Computed properties of CdEr3N (Pm-3m)

CdEr3N was modelled from MgSc3N (Pm-3m; itself a constructed crystal) by replacing Mg by Cd, then replacing Sc by Er.

How was it computed?
PBEsol: plane-wave DFT (our DFT code), gave the structure
HSE06: hybrid DFT (our DFT code), relaxed for itself
MACE-MPA-0: machine-learned potential, relaxed for itself

Computing times, on virtual CPUs of a shared AMD EPYC server
Method | k-points | One run
PBEsol (our DFT code) | 8×8×8 | 70 s on 1 CPU
r2SCAN (our DFT code) | 8×8×8 | 69 s on 1 CPU
HSE06 (our DFT code) | 8×8×8 | 3.2 min on 16 CPUs
HISS (our DFT code) | 8×8×8 | 2.8 min on 16 CPUs
MACE-MPA-0 | n/a | under 1 s on 1 CPU
One run is the wall time to compute the 5-atom cell from scratch, at fixed geometry with those k-points, plus any analysis of its bands, orbitals and charges, which differs between methods.

PBEsol: Without U the 4f levels lie too near the Fermi level. HSE06: An open 4f shell can settle in one of several states, which need not be the lowest. HSE06 tends to make a metal's bands too wide and its moments too large, so a GGA is often nearer to measurement. The density of states is a broadened average over interpolated bands, and can be 20% or more from the value at the Fermi level itself. The spins were started parallel, and another order may lie lower.

Where are the atoms?
The crystal is cubic (Pm-3m). Its primitive cell in fractional coordinates:
a, b, c = 4.766, 4.766, 4.766 Å; α, β, γ = 90°, 90°, 90°
N 0.5 0.5 0.5
Cd 0 0 0
Er 0 0.5 0.5
Er 0.5 0 0.5
Er 0.5 0.5 0

What is known of its stability?
At 0 K, MACE-MPA-0 finds it unstable, with imaginary vibration in a supercell of 40 atoms (down to 33i cm⁻¹).

What does the calculation predict?
Property | Method and value
Formation energy (eV/atom) | PBEsol gives −0.872, MACE-MPA-0 gives −0.898
Spin moment per atom (μB) | PBEsol gives 1.46, HSE06 gives 1.82
Volume per atom (Å³) | PBEsol gives 21.65, MACE-MPA-0 gives 21.80
Bulk modulus (GPa) | MACE-MPA-0 gives 89
Density of states at E_F (states/eV per atom) | PBEsol gives 3.20, HSE06 gives 0.32

It has no band gap in PBEsol, and the states at the Fermi level are mainly Er f. It has none in HSE06 or HISS either. All-electron LDA (VWN) in the program FLEUR disagrees on the density of states at E_F, giving 7.36 states/eV per atom.